Relaxed structures: P63/mmc InSe(0001) on I-42d CuInSe2(101)

8 cells of InSe(0001) on 3 of CuInSe2(101), with [1-100] along [11-1]; the film is strained by +1.9% and −1.6% in the plane and +0.0% along its normal. The learned potential PET-MAD placed the film on the substrate, for up to three pairs of terminations. DFT then relaxed up to 6 Å on each side of the interface, with the rest of the substrate held and the rest of the film rigid, and the same atoms of each slab alone.

The interface (30 Cu, 78 In and 108 Se atoms), relaxed in r2SCAN+rVV10:
216
Lattice="-2.893 6.4874 0 -14.4651 -6.4874 0 0 0 64" pbc="T T F"
Se -12.857 -4.429 6.987
Se -9.964 2.059 6.987
Se -4.178 2.059 6.987
Cu -14.464 -5.808 7.761
Cu -11.571 0.68 7.761
Cu -5.785 0.68 7.761
Cu -14.17 -3.112 8.356
Cu -8.384 -3.112 8.356
Cu -5.491 3.376 8.356
Se -13.161 -0.758 8.535
Se -7.375 -0.758 8.535
Se -4.482 5.729 8.535
In -11.69 -5.101 9.179
In -8.797 1.387 9.179
In -3.011 1.387 9.179
Se -15.82 -3.203 9.993
Se -10.034 -3.203 9.993
Se -7.141 3.284 9.993
In -11.594 -1.179 10.583
In -5.808 -1.179 10.583
In -2.915 5.309 10.583
Se -13.01 -5.686 11.385
Se -10.117 0.802 11.385
Se -4.331 0.802 11.385
Cu -14.465 -3.834 11.877
Cu -8.679 -3.834 11.877
Cu -5.786 2.654 11.877
Se -13.193 -1.889 12.524
Se -7.407 -1.889 12.524
Se -4.514 4.598 12.524
Cu -14.465 0.055 13.172
Cu -8.679 0.055 13.172
Cu -2.893 0.055 13.172
Se -13.019 1.922 13.663
Se -7.233 1.922 13.663
Se -1.447 1.921 13.663
In -11.572 -2.544 14.466
In -5.786 -2.544 14.466
In -2.893 3.944 14.466
Se -15.737 -0.599 15.114
Se -9.951 -0.599 15.114
Se -4.165 -0.599 15.114
In -14.465 -5.142 15.761
In -11.572 1.345 15.761
In -5.786 1.345 15.761
Se -13.019 -3.12 16.565
Se -7.233 -3.12 16.565
Se -4.34 3.368 16.565
Cu -14.465 -1.253 17.056
Cu -8.679 -1.253 17.056
Cu -2.893 -1.253 17.056
Se -13.193 0.691 17.703
Se -7.407 0.691 17.703
Se -1.621 0.691 17.703
Cu -11.572 -3.852 18.351
Cu -8.679 2.635 18.351
Cu -2.893 2.635 18.351
Se -15.912 -1.986 18.842
Se -10.126 -1.986 18.842
Se -7.233 4.502 18.842
In -14.465 -6.451 19.645
In -11.572 0.037 19.645
In -5.786 0.037 19.645
Se -12.844 -4.506 20.293
Se -9.951 1.981 20.293
Se -4.165 1.981 20.293
In -14.465 -2.562 20.94
In -8.679 -2.562 20.94
In -5.786 3.926 20.94
Se -13.019 -0.54 21.744
Se -7.233 -0.54 21.744
Se -1.447 -0.54 21.744
Cu -11.572 -5.16 22.235
Cu -8.679 1.327 22.235
Cu -2.893 1.327 22.235
Se -10.3 -3.216 22.882
Se -7.407 3.271 22.882
Se -1.621 3.271 22.882
Cu -11.572 -1.272 23.529
Cu -5.786 -1.272 23.529
Cu -2.893 5.216 23.529
Se -15.912 0.595 24.02
Se -10.126 0.595 24.02
Se -4.34 0.595 24.02
In -14.465 -3.87 24.824
In -8.679 -3.87 24.824
In -5.786 2.617 24.824
Se -12.844 -1.926 25.472
Se -7.058 -1.926 25.472
Se -4.165 4.561 25.472
In -14.465 0.018 26.119
In -8.679 0.018 26.119
In -2.893 0.018 26.119
Se -10.137 -4.453 26.915
Se -7.241 2.036 26.923
Se -1.457 2.032 26.918
Cu -11.553 -2.557 27.445
Cu -5.766 -2.558 27.455
Cu -2.88 3.921 27.452
Se -16.069 -0.609 28.058
Se -10.289 -0.599 28.06
Se -4.49 -0.603 28.072
Cu -14.643 -5.273 28.806
Cu -11.75 1.231 28.806
Cu -5.948 1.227 28.809
Se -13.153 -3.347 29.081
Se -10.276 3.17 29.091
Se -4.467 3.163 29.114
In -14.406 -1.208 30.013
In -8.668 -1.198 30.051
In -2.848 -1.195 30.051
In -11.148 -3.754 30.608
In -8.276 2.774 30.624
In -2.458 2.784 30.649
Se -12.747 0.568 30.875
Se -6.997 0.597 30.864
Se -1.184 0.602 30.889
Se -15.989 -1.768 31.926
Se -4.431 -1.826 31.948
Se -10.246 -1.853 31.953
Se -13.082 -1.935 34.747
Se -13.458 -5.981 34.768
Se -9.846 -4.373 34.769
Se -6.248 -2.761 34.797
Se -2.583 -1.122 34.806
Se -9.469 -0.276 34.82
Se -5.871 1.316 34.753
Se -2.266 2.892 34.817
In -12.147 -4.067 36.037
In -8.551 -2.454 36.047
In -15.389 -1.644 36.015
In -4.919 -0.82 36.026
In -11.801 -0.019 36.044
In -1.276 0.776 36.074
In -8.146 1.62 36.071
In -4.566 3.203 36.059
In -12.15 -4.071 38.837
In -8.538 -2.454 38.836
In -15.402 -1.641 38.824
In -4.918 -0.828 38.829
In -11.792 -0.021 38.837
In -4.559 3.223 38.846
In -1.298 0.792 38.852
In -8.167 1.606 38.851
Se -13.462 -5.992 40.102
Se -9.845 -4.37 40.102
Se -6.229 -2.748 40.102
Se -13.1 -1.937 40.102
Se -2.613 -1.126 40.102
Se -9.484 -0.315 40.102
Se -5.867 1.307 40.102
Se -2.251 2.928 40.102
Se -12.147 -4.057 43.24
Se -8.53 -2.436 43.24
Se -15.401 -1.625 43.24
Se -4.914 -0.814 43.24
Se -11.785 -0.003 43.24
Se -1.298 0.808 43.24
Se -8.169 1.619 43.24
Se -4.553 3.241 43.24
In -13.459 -5.976 44.503
In -9.842 -4.354 44.503
In -6.226 -2.732 44.503
In -13.097 -1.921 44.503
In -2.61 -1.11 44.503
In -9.481 -0.299 44.503
In -5.865 1.323 44.503
In -2.248 2.945 44.503
In -13.463 -5.973 47.294
In -9.847 -4.351 47.294
In -6.23 -2.729 47.294
In -13.101 -1.918 47.294
In -2.614 -1.108 47.294
In -9.485 -0.297 47.294
In -5.869 1.325 47.294
In -2.252 2.947 47.294
Se -12.152 -4.055 48.558
Se -8.535 -2.433 48.558
Se -15.406 -1.622 48.558
Se -4.919 -0.811 48.558
Se -11.79 -0.001 48.558
Se -1.303 0.811 48.558
Se -8.174 1.621 48.558
Se -4.557 3.243 48.558
Se -13.457 -5.994 51.686
Se -9.841 -4.372 51.686
Se -6.224 -2.75 51.686
Se -13.095 -1.939 51.686
Se -2.608 -1.128 51.686
Se -9.479 -0.317 51.686
Se -5.863 1.305 51.686
Se -2.246 2.926 51.686
In -12.145 -4.076 52.949
In -8.529 -2.454 52.949
In -15.4 -1.643 52.949
In -4.912 -0.832 52.949
In -11.783 -0.022 52.949
In -1.296 0.789 52.949
In -8.167 1.6 52.949
In -4.551 3.222 52.949
In -12.152 -4.077 55.747
In -8.536 -2.456 55.747
In -15.407 -1.645 55.747
In -4.92 -0.834 55.747
In -11.79 -0.023 55.747
In -1.303 0.788 55.747
In -8.174 1.599 55.747
In -4.558 3.221 55.747
Se -13.465 -5.992 57.013
Se -9.849 -4.371 57.013
Se -6.233 -2.749 57.013
Se -13.104 -1.938 57.013
Se -2.616 -1.127 57.013
Se -9.488 -0.316 57.013
Se -5.871 1.306 57.013
Se -2.255 2.928 57.013

The strained slab of P63/mmc InSe(0001) alone (48 In and 48 Se atoms), relaxed in r2SCAN+rVV10:
96
Lattice="-2.893 6.4874 0 -14.4651 -6.4874 0 0 0 35.84" pbc="T T F"
Se -13.458 -5.998 6.804
Se -9.843 -4.375 6.803
Se -6.224 -2.753 6.804
Se -13.097 -1.941 6.804
Se -2.61 -1.13 6.804
Se -9.481 -0.321 6.804
Se -5.863 1.303 6.805
Se -2.248 2.922 6.803
In -12.146 -4.08 8.069
In -8.529 -2.459 8.069
In -15.401 -1.648 8.07
In -4.913 -0.837 8.07
In -11.784 -0.025 8.069
In -1.297 0.786 8.068
In -8.168 1.596 8.069
In -4.551 3.22 8.069
In -12.15 -4.073 10.863
In -8.533 -2.452 10.863
In -15.405 -1.641 10.863
In -4.917 -0.83 10.863
In -11.788 -0.019 10.863
In -1.302 0.792 10.863
In -8.173 1.603 10.864
In -4.555 3.225 10.863
Se -13.462 -5.992 12.125
Se -9.845 -4.37 12.125
Se -6.229 -2.748 12.125
Se -13.1 -1.937 12.125
Se -2.613 -1.126 12.125
Se -9.484 -0.315 12.125
Se -5.867 1.307 12.125
Se -2.251 2.928 12.125
Se -12.147 -4.057 15.264
Se -8.53 -2.436 15.264
Se -15.401 -1.625 15.264
Se -4.914 -0.814 15.264
Se -11.785 -0.003 15.264
Se -1.298 0.808 15.264
Se -8.169 1.619 15.264
Se -4.553 3.241 15.264
In -13.459 -5.976 16.527
In -9.842 -4.354 16.527
In -6.226 -2.732 16.527
In -13.097 -1.921 16.527
In -2.61 -1.11 16.527
In -9.481 -0.299 16.527
In -5.865 1.323 16.527
In -2.248 2.945 16.527
In -13.463 -5.973 19.318
In -9.847 -4.351 19.318
In -6.23 -2.729 19.318
In -13.101 -1.918 19.318
In -2.614 -1.108 19.318
In -9.485 -0.297 19.318
In -5.869 1.325 19.318
In -2.252 2.947 19.318
Se -12.152 -4.055 20.582
Se -8.535 -2.433 20.582
Se -15.406 -1.622 20.582
Se -4.919 -0.811 20.582
Se -11.79 -0.001 20.582
Se -1.303 0.811 20.582
Se -8.174 1.621 20.582
Se -4.557 3.243 20.582
Se -13.457 -5.994 23.71
Se -9.841 -4.372 23.71
Se -6.224 -2.75 23.71
Se -13.095 -1.939 23.71
Se -2.608 -1.128 23.71
Se -9.479 -0.317 23.71
Se -5.863 1.305 23.71
Se -2.246 2.926 23.71
In -12.145 -4.076 24.973
In -8.529 -2.454 24.973
In -15.4 -1.643 24.973
In -4.912 -0.832 24.973
In -11.783 -0.022 24.973
In -1.296 0.789 24.973
In -8.167 1.6 24.973
In -4.551 3.222 24.973
In -12.152 -4.077 27.771
In -8.536 -2.456 27.771
In -15.407 -1.645 27.771
In -4.92 -0.834 27.771
In -11.79 -0.023 27.771
In -1.303 0.788 27.771
In -8.174 1.599 27.771
In -4.558 3.221 27.771
Se -13.465 -5.992 29.037
Se -9.849 -4.371 29.037
Se -6.233 -2.749 29.037
Se -13.104 -1.938 29.037
Se -2.616 -1.127 29.037
Se -9.488 -0.316 29.037
Se -5.871 1.306 29.037
Se -2.255 2.928 29.037

The interface (30 Cu, 78 In and 108 Se atoms), relaxed in r2SCAN+rVV10:
216
Lattice="-2.893 6.4874 0 -14.4651 -6.4874 0 0 0 64" pbc="T T F"
Se -13.08 -0.687 7.156
Se -7.294 -0.687 7.156
Se -4.401 5.8 7.156
Se -15.65 -3.128 8.325
Se -9.864 -3.128 8.325
Se -6.971 3.359 8.325
In -14.028 1.174 8.532
In -8.242 1.174 8.532
In -2.456 1.174 8.532
In -11.549 -1.331 9.099
In -5.763 -1.331 9.099
In -2.87 5.156 9.099
Se -13.145 -5.708 10.06
Se -10.252 0.78 10.06
Se -4.466 0.78 10.06
Cu -14.609 -3.773 10.382
Cu -8.823 -3.773 10.382
Cu -5.93 2.715 10.382
Se -13.173 -1.92 11.094
Se -7.387 -1.92 11.094
Se -4.494 4.567 11.094
Cu -14.447 0.029 11.723
Cu -8.661 0.029 11.723
Cu -2.875 0.029 11.723
Se -13.031 1.921 12.251
Se -7.245 1.921 12.251
Se -1.458 1.921 12.251
In -11.572 -2.544 13.045
In -5.786 -2.544 13.045
In -2.893 3.944 13.045
Se -15.737 -0.599 13.693
Se -9.951 -0.599 13.693
Se -4.165 -0.599 13.693
In -14.465 -5.142 14.34
In -11.572 1.345 14.34
In -5.786 1.345 14.34
Se -13.019 -3.12 15.144
Se -7.233 -3.12 15.144
Se -4.34 3.368 15.144
Cu -14.465 -1.253 15.635
Cu -8.679 -1.253 15.635
Cu -2.893 -1.253 15.635
Se -13.193 0.691 16.282
Se -7.407 0.691 16.282
Se -1.621 0.691 16.282
Cu -11.572 -3.852 16.93
Cu -8.679 2.635 16.93
Cu -2.893 2.635 16.93
Se -15.912 -1.986 17.421
Se -10.126 -1.986 17.421
Se -7.233 4.502 17.421
In -14.465 -6.451 18.224
In -11.572 0.037 18.224
In -5.786 0.037 18.224
Se -12.844 -4.506 18.872
Se -9.951 1.981 18.872
Se -4.165 1.981 18.872
In -14.465 -2.562 19.519
In -8.679 -2.562 19.519
In -5.786 3.926 19.519
Se -13.019 -0.54 20.323
Se -7.233 -0.54 20.323
Se -1.447 -0.54 20.323
Cu -11.572 -5.16 20.814
Cu -8.679 1.327 20.814
Cu -2.893 1.327 20.814
Se -10.3 -3.216 21.461
Se -7.407 3.271 21.461
Se -1.621 3.271 21.461
Cu -11.572 -1.272 22.108
Cu -5.786 -1.272 22.108
Cu -2.893 5.216 22.108
Se -15.912 0.595 22.599
Se -10.126 0.595 22.599
Se -4.34 0.595 22.599
In -14.465 -3.87 23.403
In -8.679 -3.87 23.403
In -5.786 2.617 23.403
Se -12.844 -1.926 24.05
Se -7.058 -1.926 24.05
Se -4.165 4.561 24.05
In -14.465 0.018 24.698
In -8.679 0.018 24.698
In -2.893 0.018 24.698
Se -10.126 -4.447 25.502
Se -7.233 2.041 25.502
Se -1.447 2.041 25.502
Cu -11.572 -2.58 25.992
Cu -5.786 -2.58 25.992
Cu -2.893 3.907 25.992
Se -16.086 -0.636 26.64
Se -10.3 -0.636 26.64
Se -4.514 -0.636 26.64
Cu -14.408 -5.138 27.255
Cu -11.604 1.28 27.299
Cu -5.746 1.331 27.253
Se -10.155 3.151 27.737
Se -12.976 -3.289 27.817
Se -4.336 3.199 27.775
In -8.725 -1.369 28.594
In -14.476 -1.305 28.597
In -2.908 -1.292 28.58
Se -7.15 0.65 29.09
Se -1.34 0.72 29.117
Se -12.891 0.675 29.247
In -8.78 2.566 29.869
In -2.944 2.633 29.922
In -11.645 -3.888 30.014
Se -4.441 -1.855 30.643
Cu -14.168 -6.118 30.71
Se -15.997 -1.753 30.705
Cu -5.506 0.396 30.668
Se -10.093 -1.87 30.796
Cu -11.175 0.272 30.76
Cu -5.794 3.165 31.454
Se -13.113 -4.515 31.996
Se -4.16 1.709 31.976
Se -9.921 1.782 31.996
Cu -8.454 -2.904 32.084
Cu -14.461 -2.643 32.233
Se -7.702 -2.269 34.535
Se -14.477 -1.571 34.489
Se -11.191 -3.933 34.645
Se -4.029 -0.68 34.623
Se -0.464 0.917 34.643
Se -7.268 1.766 34.571
Se -10.93 0.099 34.67
Se -3.646 3.45 34.733
In -15.463 0.614 35.802
In -8.256 3.888 35.834
In -15.797 -3.407 35.909
In -12.211 -1.834 35.899
In -8.59 -0.134 35.867
In -4.986 1.47 35.873
In -11.814 2.275 35.914
In -4.661 5.541 35.962
In -15.46 0.639 38.638
In -15.815 -3.402 38.687
In -12.219 -1.787 38.681
In -8.588 -0.158 38.663
In -4.975 1.457 38.663
In -11.833 2.276 38.688
In -8.238 3.89 38.651
In -4.621 5.517 38.707
Se -14.873 -5.543 39.933
Se -11.257 -3.921 39.933
Se -7.64 -2.299 39.933
Se -14.511 -1.488 39.933
Se -4.024 -0.678 39.933
Se -10.895 0.133 39.933
Se -7.279 1.755 39.933
Se -3.663 3.377 39.933
Se -15.826 -3.423 43.071
Se -12.21 -1.801 43.071
Se -8.594 -0.179 43.071
Se -15.465 0.632 43.071
Se -4.977 1.443 43.071
Se -11.848 2.254 43.071
Se -8.232 3.876 43.071
Se -4.616 5.497 43.071
In -14.876 -5.559 44.334
In -11.26 -3.937 44.334
In -7.643 -2.316 44.334
In -14.514 -1.505 44.334
In -4.027 -0.694 44.334
In -10.898 0.117 44.334
In -7.282 1.739 44.334
In -3.665 3.361 44.334
In -14.872 -5.562 47.126
In -11.255 -3.94 47.126
In -7.639 -2.318 47.126
In -14.51 -1.507 47.126
In -4.023 -0.696 47.126
In -10.894 0.115 47.126
In -7.278 1.737 47.126
In -3.661 3.358 47.126
Se -15.821 -3.425 48.389
Se -12.205 -1.803 48.389
Se -8.589 -0.181 48.389
Se -15.46 0.629 48.389
Se -4.973 1.44 48.389
Se -11.844 2.251 48.389
Se -8.227 3.873 48.389
Se -4.611 5.495 48.389
Se -14.878 -5.541 51.517
Se -11.261 -3.919 51.517
Se -7.645 -2.297 51.517
Se -14.516 -1.487 51.517
Se -4.029 -0.676 51.517
Se -10.9 0.135 51.517
Se -7.284 1.757 51.517
Se -3.667 3.379 51.517
In -15.828 -3.404 52.781
In -12.212 -1.782 52.781
In -8.595 -0.16 52.781
In -15.466 0.651 52.781
In -4.979 1.461 52.781
In -11.85 2.272 52.781
In -8.234 3.894 52.781
In -4.618 5.516 52.781
In -15.821 -3.403 55.578
In -12.205 -1.781 55.578
In -8.588 -0.159 55.578
In -15.459 0.652 55.578
In -4.972 1.463 55.578
In -11.843 2.274 55.578
In -8.227 3.896 55.578
In -4.61 5.517 55.578
Se -14.869 -5.543 56.844
Se -11.253 -3.921 56.844
Se -7.637 -2.299 56.844
Se -14.508 -1.488 56.844
Se -4.02 -0.677 56.844
Se -10.891 0.134 56.844
Se -7.275 1.756 56.844
Se -3.659 3.378 56.844
